Relaxed structures: Rb2AgRhCl6

Films of Rb2AgRhCl6 were cut with (10-10) or (11-20) faces. Each has the bulk's composition, and bare surfaces. Indices refer to the conventional cell of the ordered crystal (P-3m1). The in-plane lattice was held at the bulk's, and all atoms relaxed.

Rb2AgRhCl6 (P-3m1), relaxed in PBEsol:
{"group": "P-3m1", "cell": {"a": 6.919, "c": 6.596}, "sites": [["Ag", "1a", 0, 0, 0], ["Cl", "6i", 0.1583, 0.3166, 0.7078], ["Rb", "2d", "1/3", "2/3", 0.3098], ["Rh", "1b", 0, 0, 0.5]]}

Rb2AgRhCl6 (P-3m1), relaxed in r2SCAN+D3(BJ)-ATM:
{"group": "P-3m1", "cell": {"a": 6.942, "c": 6.52}, "sites": [["Ag", "1a", 0, 0, 0], ["Cl", "6i", 0.1612, 0.3224, 0.7084], ["Rb", "2d", "1/3", "2/3", 0.2916], ["Rh", "1b", 0, 0, 0.5]]}

Rb2AgRhCl6 (P-3m1), relaxed in HSE06:
{"group": "P-3m1", "cell": {"a": 7.107, "c": 6.795}, "sites": [["Ag", "1a", 0, 0, 0], ["Cl", "6i", 0.1547, 0.3094, 0.7033], ["Rb", "2d", "1/3", "2/3", 0.3204], ["Rh", "1b", 0, 0, 0.5]]}

The (10-10) surface of Rb2AgRhCl6 (P-3m1), 12.0 Å film, relaxed in r2SCAN:
20
Lattice="7.0119 0 0 0 6.6317 0 0 0 22.9868" pbc="T T F"
Cl 3.506 4.807 6.521
Rb 0 4.776 6.765
Cl 1.814 2.067 7.463
Cl 5.198 2.067 7.463
Ag 3.506 0.113 8.339
Rh 3.506 3.409 8.437
Cl 1.854 4.772 9.461
Cl 5.158 4.772 9.461
Cl 3.506 1.992 10.334
Rb 0 2.049 10.456
Rb 3.506 4.583 12.531
Cl 0 4.64 12.653
Cl 1.652 1.86 13.526
Cl 5.36 1.86 13.526
Rh 0 3.223 14.55
Ag 0 6.519 14.648
Cl 1.692 4.564 15.523
Cl 5.32 4.564 15.523
Rb 3.506 1.856 16.221
Cl 0 1.825 16.466

The (10-10) surface of Rb2AgRhCl6 (P-3m1), 12.0 Å film, relaxed in PBEsol:
20
Lattice="6.9193 0 0 0 6.5964 0 0 0 22.9868" pbc="T T F"
Cl 3.46 4.803 6.606
Rb 0 4.717 6.845
Cl 1.796 2.062 7.51
Cl 5.124 2.062 7.51
Ag 3.46 0.12 8.37
Rh 3.46 3.395 8.479
Cl 1.835 4.746 9.496
Cl 5.084 4.746 9.496
Cl 3.46 1.966 10.333
Rb 0 2.075 10.463
Rb 3.46 4.521 12.524
Cl 0 4.631 12.654
Cl 1.625 1.851 13.49
Cl 5.295 1.851 13.49
Rh 0 3.202 14.507
Ag 0 6.476 14.616
Cl 1.664 4.534 15.477
Cl 5.255 4.534 15.477
Rb 3.46 1.88 16.142
Cl 0 1.793 16.381

The (10-10) surface of Rb2AgRhCl6 (P-3m1), 12.0 Å film, relaxed in r2SCAN+D3(BJ)-ATM:
20
Lattice="6.9426 0 0 0 6.5206 0 0 0 22.9868" pbc="T T F"
Cl 3.471 4.731 6.531
Rb 0 4.779 6.788
Cl 1.772 2.024 7.483
Cl 5.171 2.024 7.483
Ag 3.471 0.109 8.38
Rh 3.471 3.352 8.461
Cl 1.813 4.704 9.492
Cl 5.129 4.704 9.492
Cl 3.471 1.955 10.373
Rb 0 1.94 10.462
Rb 3.471 4.58 12.525
Cl 0 4.566 12.614
Cl 1.658 1.817 13.495
Cl 5.285 1.817 13.495
Rh 0 3.168 14.525
Ag 0 6.411 14.607
Cl 1.699 4.497 15.504
Cl 5.243 4.497 15.504
Rb 3.471 1.742 16.199
Cl 0 1.79 16.456

The (10-10) surface of Rb2AgRhCl6 (P-3m1), 12.0 Å film, relaxed in HSE06:
20
Lattice="7.1086 0 0 0 6.7952 0 0 0 22.9868" pbc="T T F"
Cl 3.554 4.905 6.508
Rb 0 4.77 6.731
Cl 1.883 2.145 7.439
Cl 5.226 2.145 7.439
Ag 3.554 0.121 8.257
Rh 3.554 3.496 8.399
Cl 1.918 4.863 9.404
Cl 5.191 4.863 9.404
Cl 3.554 2.069 10.268
Rb 0 2.197 10.458
Rb 3.554 4.598 12.528
Cl 0 4.726 12.719
Cl 1.636 1.932 13.582
Cl 5.472 1.932 13.582
Rh 0 3.299 14.587
Ag 0 6.674 14.73
Cl 1.671 4.65 15.548
Cl 5.437 4.65 15.548
Rb 3.554 2.025 16.255
Cl 0 1.89 16.478

The (11-20) surface of Rb2AgRhCl6 (P-3m1), 10.4 Å film, relaxed in r2SCAN:
30
Lattice="12.145 0 0 0 6.6317 0 0 0 23.205" pbc="T T F"
Cl 5.056 2.003 6.456
Cl 7.089 4.629 6.456
Ag 6.073 0 7.73
Rh 6.073 3.316 8.125
Cl 8.006 1.929 8.161
Cl 4.139 4.703 8.161
Rb 2.349 1.956 8.316
Rb 9.796 4.676 8.316
Cl 5.143 1.912 9.81
Cl 7.002 4.72 9.81
Cl 11.218 1.939 9.905
Cl 0.927 4.693 9.905
Ag 0 0 11.602
Cl 1.94 1.966 11.602
Rb 7.975 1.976 11.602
Rh 0 3.316 11.602
Rb 4.17 4.656 11.602
Cl 10.205 4.665 11.602
Cl 11.218 1.939 13.3
Cl 0.927 4.693 13.3
Cl 5.143 1.912 13.394
Cl 7.002 4.72 13.394
Rb 2.349 1.956 14.889
Rb 9.796 4.676 14.889
Cl 8.006 1.929 15.043
Cl 4.139 4.703 15.043
Rh 6.073 3.316 15.079
Ag 6.073 0 15.475
Cl 5.056 2.003 16.749
Cl 7.089 4.629 16.749

The (11-20) surface of Rb2AgRhCl6 (P-3m1), 10.4 Å film, relaxed in PBEsol (doubtful: this method may have relaxed the cell to another structure than the given one):
30
Lattice="11.9845 0 0 0 6.5964 0 0 0 23.205" pbc="T T F"
Cl 4.916 2.067 6.495
Cl 7.068 4.53 6.495
Ag 5.992 0 7.228
Cl 7.813 1.818 8.187
Rh 5.992 3.298 8.167
Cl 4.172 4.779 8.187
Rb 2.295 2.092 8.375
Rb 9.689 4.505 8.375
Cl 5.014 1.979 9.83
Cl 6.97 4.618 9.83
Cl 11.07 1.924 9.935
Cl 0.915 4.673 9.935
Ag 0 0 11.602
Cl 1.902 1.941 11.602
Rb 7.798 1.926 11.602
Rh 0 3.298 11.602
Rb 4.186 4.671 11.602
Cl 10.083 4.655 11.602
Cl 11.07 1.924 13.27
Cl 0.915 4.673 13.27
Cl 5.014 1.979 13.375
Cl 6.97 4.618 13.375
Rb 2.295 2.092 14.83
Rb 9.689 4.505 14.83
Cl 7.813 1.818 15.018
Rh 5.992 3.298 15.038
Cl 4.172 4.779 15.018
Ag 5.992 0 15.977
Cl 4.916 2.067 16.709
Cl 7.068 4.53 16.709

The (11-20) surface of Rb2AgRhCl6 (P-3m1), 10.4 Å film, relaxed in r2SCAN+D3(BJ)-ATM:
30
Lattice="12.0249 0 0 0 6.5206 0 0 0 23.205" pbc="T T F"
Cl 5.006 1.954 6.466
Cl 7.019 4.567 6.466
Ag 6.012 0 7.828
Rh 6.012 3.26 8.143
Cl 7.97 1.906 8.183
Cl 4.055 4.615 8.183
Rb 2.316 1.82 8.327
Rb 9.709 4.701 8.327
Cl 5.093 1.858 9.84
Cl 6.932 4.663 9.84
Cl 11.093 1.899 9.895
Cl 0.932 4.622 9.895
Ag 0 0 11.602
Cl 1.948 1.922 11.602
Rb 7.92 1.889 11.602
Rh 0 3.26 11.602
Rb 4.105 4.632 11.602
Cl 10.077 4.599 11.602
Cl 11.093 1.899 13.31
Cl 0.932 4.622 13.31
Cl 5.093 1.858 13.365
Cl 6.932 4.663 13.365
Rb 2.316 1.82 14.878
Rb 9.709 4.701 14.878
Cl 7.97 1.906 15.022
Cl 4.055 4.615 15.022
Rh 6.012 3.26 15.062
Ag 6.012 0 15.377
Cl 5.006 1.954 16.739
Cl 7.019 4.567 16.739
